Relaxed surfaces of GeRu3O8 (Pmmm)

Miller indices refer to the conventional cell with roughly a = 6.3 Å, b = 6.3 Å, c = 3.0 Å. A slab's termination, or an adsorbate's site, needn't be the most stable one. Unless it was free, the lattice is the bulk crystal's, which may come from another functional.

A (100) slab (4 Ge, 32 O and 12 Ru atoms), relaxed in r2SCAN with the first 20 atoms held:
48
Lattice="6.142 0 0 0 6.3652 0 0 0 26.395" pbc="T T F"
Ru 1.539 0 11.597
Ru 4.61 0 11.597
O 1.54 1.938 11.597
O 4.611 1.938 11.597
Ru 0.028 3.183 11.597
Ru 3.099 3.183 11.597
O 1.54 4.428 11.597
O 4.611 4.428 11.597
O 0.005 0 12.866
O 3.076 0 12.866
O 3.06 3.183 13.529
O 6.131 3.183 13.529
Ge 0.004 0 14.756
Ge 3.075 0 14.756
O 1.537 1.197 14.756
O 4.608 1.197 14.756
Ru 1.5 3.183 14.756
Ru 4.571 3.183 14.756
O 1.537 5.169 14.756
O 4.608 5.169 14.756
O 3.047 3.183 7.196
O 6.118 3.183 7.196
O 1.538 1.158 8.268
O 4.609 1.158 8.268
Ru 1.546 3.183 8.308
Ru 4.617 3.183 8.308
O 1.538 5.207 8.268
O 4.609 5.207 8.268
Ge 0.001 0 8.543
Ge 3.072 0 8.543
O 0.027 3.183 9.619
O 3.098 3.183 9.619
O 0.003 0 10.325
O 3.074 0 10.325
O 3.054 3.183 15.979
O 6.125 3.183 15.979
O 3.065 0 16.64
O 6.136 0 16.64
Ru 0.002 3.183 17.848
Ru 3.073 3.183 17.848
Ru 1.536 0 17.979
Ru 4.607 0 17.979
O 1.536 1.966 17.985
O 4.607 1.966 17.985
O 1.536 4.4 17.985
O 4.607 4.4 17.985
O 0.014 0 19.078
O 3.085 0 19.078

A (010) slab (4 Ge, 32 O and 12 Ru atoms), relaxed in r2SCAN with the first 20 atoms held:
48
Lattice="6.142 0 0 0 6.3192 0 0 0 26.4095" pbc="T T F"
Ru 1.5 0 11.589
Ru 4.571 0 11.589
O 3.06 1.227 11.589
O 6.131 1.227 11.589
Ru 0.028 3.16 11.589
Ru 3.099 3.16 11.589
O 3.06 5.092 11.589
O 6.131 5.092 11.589
O 1.54 3.16 12.834
O 4.611 3.16 12.834
O 1.537 0 13.575
O 4.608 0 13.575
Ge 0.004 0 14.772
Ge 3.075 0 14.772
O 0.005 1.89 14.772
O 3.076 1.89 14.772
Ru 1.539 3.16 14.772
Ru 4.61 3.16 14.772
O 0.005 4.429 14.772
O 3.076 4.429 14.772
O 1.765 0 7.229
O 4.836 0 7.229
Ge 0.235 0 8.224
Ge 3.306 0 8.224
O 0.147 1.934 8.332
O 3.218 1.934 8.332
O 0.147 4.385 8.332
O 3.218 4.385 8.332
Ru 1.675 3.16 8.499
Ru 4.746 3.16 8.499
O 1.533 0 9.672
O 4.604 0 9.672
O 1.557 3.16 10.345
O 4.628 3.16 10.345
O 1.538 0 15.971
O 4.609 0 15.971
O 1.509 3.16 16.709
O 4.58 3.16 16.709
Ru 1.521 0 17.889
Ru 4.592 0 17.889
O 3.057 1.202 18.008
O 6.128 1.202 18.008
Ru 3.066 3.16 18.029
Ru 6.137 3.16 18.029
O 3.057 5.117 18.008
O 6.128 5.117 18.008
O 1.542 3.16 19.142
O 4.613 3.16 19.142

A (210) slab (8 Ge, 64 O and 24 Ru atoms, net moment 1.7 μB), relaxed in r2SCAN with the first 40 atoms held:
96
Lattice="6.142 0 0 0 14.2125 0 0 0 27.4093" pbc="T T F"
O 1.54 8.18 11.434
O 4.611 8.18 11.434
O 0.005 10.48 11.709
O 3.076 10.48 11.709
Ru 0.028 7.065 11.987
Ru 3.099 7.065 11.987
Ru 1.5 14.171 11.987
Ru 4.571 14.171 11.987
O 0.005 3.65 12.266
O 3.076 3.65 12.266
O 1.54 5.95 12.541
O 4.611 5.95 12.541
O 1.537 12.393 12.87
O 4.608 12.393 12.87
O 3.06 0.505 13.086
O 6.131 0.505 13.086
Ru 1.539 4.215 13.402
Ru 4.61 4.215 13.402
Ge 0.004 11.321 13.402
Ge 3.075 11.321 13.402
O 3.06 7.924 13.718
O 6.131 7.924 13.718
O 1.537 10.249 13.934
O 4.608 10.249 13.934
O 1.54 2.479 14.264
O 4.611 2.479 14.264
O 0.005 4.779 14.539
O 3.076 4.779 14.539
Ru 0.028 1.364 14.817
Ru 3.099 1.364 14.817
Ru 1.5 8.47 14.817
Ru 4.571 8.47 14.817
O 0.005 12.161 15.096
O 3.076 12.161 15.096
O 1.54 0.249 15.371
O 4.611 0.249 15.371
O 1.537 6.691 15.7
O 4.608 6.691 15.7
O 3.06 9.016 15.916
O 6.131 9.016 15.916
O 1.884 9.461 7.055
O 4.96 9.479 7.061
Ge 0.324 8.762 7.775
Ge 3.401 8.764 7.77
O 2.931 4.996 8.035
O 4.391 7.309 8.02
O 5.958 5.042 8.075
O 1.323 7.306 8.053
O 1.563 13.628 8.389
O 4.635 13.628 8.39
Ru 4.398 5.607 8.958
Ru 1.348 5.66 9.031
Ru 0.013 12.821 9.139
Ru 3.084 12.82 9.141
O 0.059 9.369 9.443
O 3.131 9.371 9.439
O 1.528 11.625 9.687
O 4.599 11.626 9.688
O 1.456 3.794 9.922
O 4.521 3.77 9.907
O 2.974 6.186 10.206
O 6.019 6.182 10.209
Ru 1.56 9.926 10.605
Ru 4.631 9.926 10.605
Ge 3.018 2.879 10.667
Ge 6.091 2.882 10.665
O 1.506 1.702 10.946
O 3.048 13.632 10.873
O 6.118 13.632 10.873
O 4.578 1.701 10.958
Ge 0.003 5.65 16.201
Ge 3.075 5.65 16.201
Ru 1.538 12.724 16.236
Ru 4.608 12.759 16.316
O 0.014 2.201 16.57
O 3.086 2.202 16.569
O 1.538 4.562 16.748
O 4.61 4.562 16.747
O 1.532 10.989 17.142
O 4.602 10.982 17.191
O 3.099 13.242 17.295
O 6.121 13.24 17.294
Ru 3.056 9.829 17.603
Ru 6.13 9.829 17.604
Ru 1.53 2.86 17.678
Ru 4.6 2.86 17.68
O 3.07 6.415 17.89
O 6.141 6.416 17.89
O 1.515 8.806 18.343
O 4.585 8.801 18.345
O 3.055 3.145 18.752
O 6.125 3.143 18.752
Ru 1.528 7.019 19.079
Ru 4.599 7.02 19.073
O 3.062 7.136 20.173
O 6.13 7.136 20.173
